Relaxed structures from a DFT study of the reaction N2* → 2 N* on Ir(111) precovered with 3.9 NH per nm²

They can include metastable forms and reference structures, such as a clean host or a free molecule. Learned potentials proposed many of the starting structures, and made any amorphous part.

A slab (H4Ir96N4), relaxed in rev-vdW-DF2 with the first 64 atoms held:
104
Lattice="10.9144 0 0 -5.4572 9.4522 0 0 0 27.5" pbc="T T F"
Ir 1.364 0.788 6
Ir 4.093 0.788 6
Ir 6.822 0.788 6
Ir 9.55 0.788 6
Ir 0 3.151 6
Ir 2.729 3.151 6
Ir 5.457 3.151 6
Ir 8.186 3.151 6
Ir -1.364 5.514 6
Ir 1.364 5.514 6
Ir 4.093 5.514 6
Ir 6.822 5.514 6
Ir -2.729 7.877 6
Ir 0 7.877 6
Ir 2.729 7.877 6
Ir 5.457 7.877 6
Ir 0 0 8.228
Ir 2.729 0 8.228
Ir 5.457 0 8.228
Ir 8.186 0 8.228
Ir -1.364 2.363 8.228
Ir 1.364 2.363 8.228
Ir 4.093 2.363 8.228
Ir 6.822 2.363 8.228
Ir -2.729 4.726 8.228
Ir 0 4.726 8.228
Ir 2.729 4.726 8.228
Ir 5.457 4.726 8.228
Ir -4.093 7.089 8.228
Ir -1.364 7.089 8.228
Ir 1.364 7.089 8.228
Ir 4.093 7.089 8.228
Ir 0 1.575 10.456
Ir 2.729 1.575 10.456
Ir 5.457 1.575 10.456
Ir 8.186 1.575 10.456
Ir -1.364 3.938 10.456
Ir 1.364 3.938 10.456
Ir 4.093 3.938 10.456
Ir 6.822 3.938 10.456
Ir -2.729 6.301 10.456
Ir 0 6.301 10.456
Ir 2.729 6.301 10.456
Ir 5.457 6.301 10.456
Ir -4.093 8.665 10.456
Ir -1.364 8.665 10.456
Ir 1.364 8.665 10.456
Ir 4.093 8.665 10.456
Ir 1.364 0.788 12.684
Ir 4.093 0.788 12.684
Ir 6.822 0.788 12.684
Ir 9.55 0.788 12.684
Ir 0 3.151 12.684
Ir 2.729 3.151 12.684
Ir 5.457 3.151 12.684
Ir 8.186 3.151 12.684
Ir -1.364 5.514 12.684
Ir 1.364 5.514 12.684
Ir 4.093 5.514 12.684
Ir 6.822 5.514 12.684
Ir -2.729 7.877 12.684
Ir 0 7.877 12.684
Ir 2.729 7.877 12.684
Ir 5.457 7.877 12.684
Ir 2.742 0.008 14.903
Ir 5.47 0.004 14.907
Ir 8.193 0.003 14.898
Ir 10.909 0.005 14.906
Ir -1.36 2.36 14.869
Ir 1.369 2.368 14.925
Ir 4.091 2.362 14.869
Ir 6.822 2.352 14.906
Ir -2.722 4.716 14.887
Ir 0.004 4.715 14.897
Ir 2.734 4.731 14.921
Ir 5.451 4.714 14.897
Ir -4.091 7.094 14.901
Ir -1.348 7.085 14.89
Ir 1.366 7.091 14.898
Ir 4.086 7.085 14.904
Ir 1.372 3.937 17.116
Ir 6.836 3.971 17.059
Ir -2.705 6.298 17.075
Ir 5.519 6.266 17.08
Ir -1.339 8.608 17.066
Ir 4.156 8.628 17.144
Ir -4.076 8.656 17.073
Ir 0.055 1.533 17.158
Ir 2.714 1.533 17.16
Ir 5.512 1.53 17.16
Ir 8.168 1.581 17.157
Ir -1.389 3.949 17.156
Ir 4.15 3.937 17.152
Ir -0.051 6.292 17.178
Ir 1.358 8.7 17.177
Ir 2.795 6.264 17.298
N -1.34 2.346 18.371
N 4.119 2.331 18.372
N 1.298 5.46 18.423
N 2.762 7.956 18.419
H -1.338 2.344 19.396
H 4.122 2.316 19.396
H 1.268 5.449 19.447
H 2.767 7.985 19.443
